Relaxed structures: Pbam Ru5Si3(100) on R-3c AlF3(0001)

2 cells of Ru5Si3(100) on 4 of AlF3(0001), with [001] along [1-100]; the film is strained by +3.4% and −1.9% in the plane and −0.5% along its normal. The learned potential PET-MAD placed the film on the substrate, for up to three pairs of terminations. DFT then relaxed up to 6 Å on each side of the interface, with the rest of the substrate held and the rest of the film rigid, and the same atoms of each slab alone.

The strained slab of Pbam Ru5Si3(100) alone (50 Ru and 30 Si atoms), relaxed in r2SCAN+rVV10:
80
Lattice="-7.1927 -4.1527 0 4.7951 -8.3054 0 0 0 25.6" pbc="T T F"
Ru -1.335 -11.792 6.915
Ru -3.486 -5.528 6.87
Ru 1.513 -2.642 6.869
Ru 2.205 -9.616 6.966
Si -2.522 -9.735 7.19
Si 1.02 -7.563 7.215
Si -3.868 -3.262 7.645
Si -0.261 -1.181 7.647
Ru -1.515 -7.253 7.717
Ru 2.022 -5.212 7.717
Ru -0.267 -9.508 8.324
Ru 3.348 -7.421 8.324
Si -0.337 -5.211 8.277
Si -3.903 -7.341 8.409
Ru -1.547 -3.118 8.571
Ru -5.191 -5.111 8.786
Ru -2.654 -5.356 9.331
Ru 0.945 -3.277 9.331
Si -1.56 -11.4 9.387
Si 2.015 -9.287 9.416
Ru -2.796 -9.257 9.486
Ru 0.796 -7.173 9.504
Si -1.57 -7.194 10.228
Si 1.999 -5.134 10.227
Ru -3.927 -3.041 10.188
Ru -0.425 -1.02 10.189
Ru -0.481 -9.121 10.986
Ru -3.913 -7.321 11.044
Ru 3.123 -7.04 10.986
Ru -0.336 -5.21 11.037
Si -1.562 -3.084 11.001
Si -5.156 -5.158 11.126
Ru -1.528 -11.46 11.873
Ru 2.066 -9.381 11.903
Ru -2.884 -4.935 11.956
Ru 0.712 -2.859 11.956
Si -2.741 -9.347 12.094
Si 0.855 -7.27 12.094
Ru -1.587 -7.207 12.782
Ru 2.01 -5.13 12.782
Si -3.981 -3.053 12.78
Si -0.385 -0.976 12.78
Si -4.027 -7.143 13.474
Si -0.431 -5.067 13.474
Ru -0.292 -9.479 13.605
Ru 3.304 -7.403 13.605
Ru -5.253 -5.011 13.645
Ru -1.657 -2.934 13.645
Si -1.617 -11.327 14.54
Si 1.979 -9.251 14.54
Ru -2.837 -9.208 14.472
Ru 0.76 -7.131 14.472
Ru -2.693 -5.302 14.561
Ru 0.903 -3.226 14.561
Si -1.598 -7.197 15.314
Si 1.998 -5.12 15.314
Ru -3.989 -3.05 15.375
Ru -0.393 -0.974 15.375
Ru -3.927 -7.311 16.072
Si -5.154 -5.188 16.128
Ru -0.331 -5.234 16.072
Si -1.558 -3.112 16.128
Ru -0.542 -9.021 16.206
Ru 3.054 -6.945 16.206
Ru -1.64 -11.271 16.92
Ru 1.957 -9.194 16.92
Ru -2.867 -4.997 17.203
Ru 0.73 -2.921 17.203
Ru -1.602 -7.184 17.82
Ru 1.994 -5.108 17.82
Si -4.029 -2.981 17.794
Si -0.433 -0.904 17.794
Si -2.729 -9.391 17.931
Si 0.867 -7.315 17.931
Si -4.174 -6.891 18.355
Si -0.578 -4.814 18.355
Ru -5.376 -4.802 18.558
Ru -1.779 -2.725 18.558
Ru -0.296 -9.453 18.701
Ru 3.301 -7.377 18.701
